Relaxed structures from a DFT study of these cases:
- atomic C on the Pd(100) surface; 1.6 C atoms/nm²
- subsurface interstitial C under the Pd(100) surface; 1.6 C atoms/nm²
- inward diffusion of C at the Pd(100) surface; 1.6 C atoms/nm²
- outward diffusion of C at the Pd(100) surface; 1.6 C atoms/nm²
- the transition state for diffusion of C into the Pd(100) surface; 1.6 C atoms/nm²

They can include metastable forms, forms that only their symmetry keeps from distorting, and reference structures, such as a clean host or a free molecule. Many lattices were held, and may come from another functional. Learned potentials proposed many of the starting structures, and made any amorphous part.

A slab (1 C and 48 Pd atoms), relaxed in rev-vdW-DF2 with the first 16 atoms held:
49
Lattice="7.8173 0 0 0 7.8173 0 0 0 23.3" pbc="T T F"
Pd 0 0 5.5
Pd 3.909 0 5.5
Pd 1.954 1.954 5.5
Pd 5.863 1.954 5.5
Pd 0 3.909 5.5
Pd 3.909 3.909 5.5
Pd 1.954 5.863 5.5
Pd 5.863 5.863 5.5
Pd 1.954 0 7.454
Pd 5.863 0 7.454
Pd 0 1.954 7.454
Pd 3.909 1.954 7.454
Pd 1.954 3.909 7.454
Pd 5.863 3.909 7.454
Pd 0 5.863 7.454
Pd 3.909 5.863 7.454
Pd 0 0 9.4
Pd 3.909 0 9.399
Pd 1.955 1.954 9.403
Pd 5.862 1.954 9.403
Pd 0 3.909 9.407
Pd 3.909 3.909 9.4
Pd 1.955 5.864 9.403
Pd 5.862 5.864 9.403
Pd 1.956 0 11.362
Pd 5.861 0.001 11.362
Pd 0 1.946 11.352
Pd 3.909 1.953 11.362
Pd 1.963 3.909 11.352
Pd 5.855 3.909 11.352
Pd 0 5.871 11.352
Pd 3.909 5.865 11.362
Pd 0 0 13.338
Pd 3.909 0 13.334
Pd 1.942 1.966 13.313
Pd 5.875 1.966 13.313
Pd 0 3.909 13.288
Pd 3.909 3.909 13.338
Pd 1.943 5.851 13.313
Pd 5.875 5.851 13.313
Pd 0 1.981 15.267
Pd 1.928 3.909 15.266
Pd 5.889 3.909 15.266
Pd 0 5.836 15.266
Pd 1.907 0 15.36
C 3.909 0 15.357
Pd 5.91 0 15.36
Pd 3.909 2.002 15.36
Pd 3.909 5.815 15.359

A slab (1 C and 48 Pd atoms), relaxed in rev-vdW-DF2 with the first 16 atoms held:
49
Lattice="7.8173 0 0 0 7.8173 0 0 0 23.3" pbc="T T F"
Pd 0 0 5.5
Pd 3.909 0 5.5
Pd 1.954 1.954 5.5
Pd 5.863 1.954 5.5
Pd 0 3.909 5.5
Pd 3.909 3.909 5.5
Pd 1.954 5.863 5.5
Pd 5.863 5.863 5.5
Pd 1.954 0 7.454
Pd 5.863 0 7.454
Pd 0 1.954 7.454
Pd 3.909 1.954 7.454
Pd 1.954 3.909 7.454
Pd 5.863 3.909 7.454
Pd 0 5.863 7.454
Pd 3.909 5.863 7.454
Pd 1.954 1.954 9.393
Pd 5.863 1.954 9.407
Pd 3.931 3.93 9.411
Pd 7.796 3.931 9.411
Pd 1.954 5.863 9.407
Pd 5.863 5.863 9.429
Pd 3.93 7.796 9.411
Pd 7.796 7.795 9.411
C 1.955 1.955 11.422
Pd 3.974 1.955 11.415
Pd 7.753 1.955 11.416
Pd 5.863 3.926 11.422
Pd 1.955 3.974 11.415
Pd 3.926 5.863 11.422
Pd 7.801 5.863 11.422
Pd 1.955 7.753 11.416
Pd 5.863 7.8 11.422
Pd 1.956 1.955 13.443
Pd 5.864 1.955 13.424
Pd 3.926 3.926 13.423
Pd 7.801 3.926 13.423
Pd 1.955 5.864 13.424
Pd 5.864 5.863 13.404
Pd 3.927 7.801 13.422
Pd 7.801 7.801 13.422
Pd 3.922 1.954 15.364
Pd 7.805 1.955 15.364
Pd 1.955 3.921 15.364
Pd 5.864 3.916 15.365
Pd 3.916 5.863 15.365
Pd 7.812 5.863 15.365
Pd 1.955 7.805 15.363
Pd 5.864 7.81 15.365

A slab (1 C and 48 Pd atoms), relaxed in rev-vdW-DF2 with the first 16 atoms held:
49
Lattice="7.8173 0 0 0 7.8173 0 0 0 23.3" pbc="T T F"
Pd 0 0 5.5
Pd 3.909 0 5.5
Pd 1.954 1.954 5.5
Pd 5.863 1.954 5.5
Pd 0 3.909 5.5
Pd 3.909 3.909 5.5
Pd 1.954 5.863 5.5
Pd 5.863 5.863 5.5
Pd 1.954 0 7.454
Pd 5.863 0 7.454
Pd 0 1.954 7.454
Pd 3.909 1.954 7.454
Pd 1.954 3.909 7.454
Pd 5.863 3.909 7.454
Pd 0 5.863 7.454
Pd 3.909 5.863 7.454
Pd 1.978 1.96 9.393
Pd 5.854 1.963 9.413
Pd 0.005 3.934 9.393
Pd 3.91 3.907 9.424
Pd 5.857 5.839 9.393
Pd 1.952 5.865 9.423
Pd 0.009 7.808 9.414
Pd 3.884 7.812 9.393
Pd 0.093 2.048 11.316
Pd 5.769 7.724 11.317
Pd 3.893 1.961 11.412
Pd 1.977 3.933 11.406
Pd 5.855 3.923 11.412
Pd 0.006 5.848 11.412
Pd 3.884 5.84 11.406
Pd 1.969 7.81 11.412
C 6.839 0.979 12.436
Pd 1.969 1.957 13.415
Pd 0.002 3.922 13.415
Pd 3.889 3.927 13.406
Pd 1.971 5.844 13.406
Pd 5.859 5.846 13.416
Pd 3.893 7.814 13.415
Pd 5.766 2.05 13.545
Pd 0.093 7.722 13.544
Pd 0.026 1.981 15.376
Pd 3.855 1.982 15.433
Pd 1.956 3.911 15.362
Pd 5.833 3.96 15.433
Pd 0.027 5.81 15.431
Pd 3.903 5.859 15.362
Pd 2.005 7.789 15.431
Pd 5.834 7.79 15.376

A slab (1 C and 48 Pd atoms), relaxed in rev-vdW-DF2 with the first 16 atoms held:
49
Lattice="7.8173 0 0 0 7.8173 0 0 0 23.3" pbc="T T F"
Pd 0 0 5.5
Pd 3.909 0 5.5
Pd 1.954 1.954 5.5
Pd 5.863 1.954 5.5
Pd 0 3.909 5.5
Pd 3.909 3.909 5.5
Pd 1.954 5.863 5.5
Pd 5.863 5.863 5.5
Pd 1.954 0 7.454
Pd 5.863 0 7.454
Pd 0 1.954 7.454
Pd 3.909 1.954 7.454
Pd 1.954 3.909 7.454
Pd 5.863 3.909 7.454
Pd 0 5.863 7.454
Pd 3.909 5.863 7.454
Pd 0 0 9.402
Pd 3.908 0 9.401
Pd 1.954 1.954 9.401
Pd 5.863 1.955 9.405
Pd 0 3.909 9.405
Pd 3.909 3.909 9.405
Pd 1.954 5.864 9.401
Pd 5.863 5.862 9.405
Pd 1.954 0 11.377
Pd 5.863 0 11.357
Pd 0.017 1.938 11.365
Pd 3.891 1.938 11.365
Pd 1.954 3.909 11.358
Pd 5.863 3.909 11.366
Pd 0.017 5.88 11.365
Pd 3.891 5.88 11.365
Pd 0.005 0 13.345
Pd 3.905 0 13.346
Pd 1.955 1.949 13.347
Pd 1.955 5.869 13.347
Pd 5.863 1.9 13.39
Pd 0.055 3.909 13.39
Pd 3.854 3.909 13.39
C 5.863 3.909 13.438
Pd 5.863 5.918 13.39
Pd 1.955 0 15.299
Pd 0.045 1.909 15.337
Pd 3.865 1.909 15.337
Pd 0.045 5.908 15.336
Pd 3.865 5.908 15.337
Pd 5.863 0 15.351
Pd 1.955 3.909 15.351
Pd 5.863 3.908 15.441

A slab (1 C and 48 Pd atoms), relaxed in rev-vdW-DF2 with the first 16 atoms held:
49
Lattice="7.8173 0 0 0 7.8173 0 0 0 23.3" pbc="T T F"
Pd 0 0 5.5
Pd 3.909 0 5.5
Pd 1.954 1.954 5.5
Pd 5.863 1.954 5.5
Pd 0 3.909 5.5
Pd 3.909 3.909 5.5
Pd 1.954 5.863 5.5
Pd 5.863 5.863 5.5
Pd 1.954 0 7.454
Pd 5.863 0 7.454
Pd 0 1.954 7.454
Pd 3.909 1.954 7.454
Pd 1.954 3.909 7.454
Pd 5.863 3.909 7.454
Pd 0 5.863 7.454
Pd 3.909 5.863 7.454
Pd 0.001 0.005 9.397
Pd 3.909 0.001 9.413
Pd 1.95 1.954 9.397
Pd 5.866 1.957 9.405
Pd 3.913 3.908 9.396
Pd 7.816 3.906 9.406
Pd 1.954 5.863 9.412
Pd 5.864 5.859 9.396
Pd 1.945 0.01 11.367
Pd 0.004 1.952 11.369
Pd 3.908 1.963 11.354
Pd 1.958 3.9 11.354
Pd 5.859 3.912 11.366
Pd 3.92 5.853 11.366
Pd 7.81 5.864 11.353
Pd 5.873 7.816 11.352
Pd 0.001 0.007 13.347
Pd 3.921 0.009 13.281
Pd 1.949 1.954 13.35
Pd 3.918 3.908 13.35
Pd 1.946 5.854 13.281
Pd 5.867 5.856 13.347
Pd 5.846 1.937 13.36
Pd 0.022 3.928 13.357
C 6.838 2.937 14.667
Pd 3.856 5.916 15.232
Pd 2.007 7.765 15.235
Pd 3.876 1.93 15.295
Pd 1.989 3.935 15.296
Pd 0.027 5.898 15.293
Pd 5.837 7.783 15.295
Pd 0.154 1.8 15.644
Pd 5.708 4.072 15.65
